Relaxed structures: Fm-3m LaSe(100) on Fm-3m NbN(100)

1 cell of LaSe(100) on 2 of NbN(100), with [01-1] along [001]; the film is strained by +2.4% and +2.4% in the plane and −0.7% along its normal. The learned potential PET-MAD placed the film on the substrate, for up to three pairs of terminations. DFT then relaxed up to 6 Å on each side of the interface, with the rest of the substrate held and the rest of the film rigid, and the same atoms of each slab alone.

The interface (4 La, 12 N, 12 Nb and 4 Se atoms), relaxed in r2SCAN+rVV10:
32
Lattice="3.1143 3.1143 0 -3.1143 3.1143 0 0 0 38.4" pbc="T T F"
N -3.106 3.116 7.508
N 0.008 3.116 7.508
Nb -1.551 1.558 7.784
Nb -1.551 4.672 7.784
Nb 0.001 0.001 9.706
Nb 0.001 3.116 9.706
N -1.556 1.559 9.894
N 1.558 1.559 9.894
N 0 0 12.059
Nb -1.557 1.557 12.059
Nb 1.557 1.557 12.059
N 0 3.114 12.059
Nb 0.122 0.164 14.181
Nb 0.12 2.941 14.179
N -1.28 4.667 14.243
N 1.534 4.665 14.314
Nb 1.515 1.555 16.413
N -0.011 3.14 16.398
N -0.003 6.192 16.4
Nb -1.544 1.548 16.565
Nb -3.06 3.107 18.479
Nb 0.056 3.103 18.478
N -1.511 4.662 18.657
N -1.506 1.549 18.971
La -1.51 1.55 21.497
Se -1.509 4.665 21.787
Se -1.506 1.55 24.65
La -1.507 4.665 24.779
Se -1.506 4.664 27.732
La -1.504 1.551 27.77
La -1.508 4.667 30.609
Se -1.506 1.552 30.885

The slab of Fm-3m NbN(100) alone (12 N and 12 Nb atoms), relaxed in r2SCAN+rVV10:
24
Lattice="3.1143 3.1143 0 -3.1143 3.1143 0 0 0 25.6" pbc="T T F"
N -3.106 3.116 7.157
N 0.008 3.116 7.157
Nb -1.551 1.558 7.432
Nb -1.551 4.672 7.432
Nb 0.001 0.001 9.355
Nb 0.001 3.116 9.355
N -1.556 1.559 9.542
N 1.558 1.559 9.542
N 0 0 11.708
Nb -1.557 1.557 11.708
Nb 1.557 1.557 11.708
N 0 3.114 11.708
Nb 0.003 3.274 13.85
Nb 0.003 6.07 13.85
N -1.41 1.563 13.915
N 1.416 1.554 13.915
Nb 1.555 1.684 16.128
N -2.984 3.123 16.054
N -0.132 3.11 16.053
Nb 1.557 4.549 16.127
Nb 0.036 3.12 18.11
Nb 3.09 3.114 18.111
N -1.551 1.574 18.446
N -1.552 4.661 18.447

The strained slab of Fm-3m LaSe(100) alone (4 La and 4 Se atoms), relaxed in r2SCAN+rVV10:
8
Lattice="3.1143 3.1143 0 -3.1143 3.1143 0 0 0 22.4" pbc="T T F"
Se -1.501 4.552 6.532
La 1.613 4.552 6.842
La -1.5 4.551 9.669
Se 1.614 4.551 9.721
Se -1.501 4.55 12.68
La 1.615 4.551 12.717
La -1.503 4.552 15.556
Se 1.613 4.552 15.833
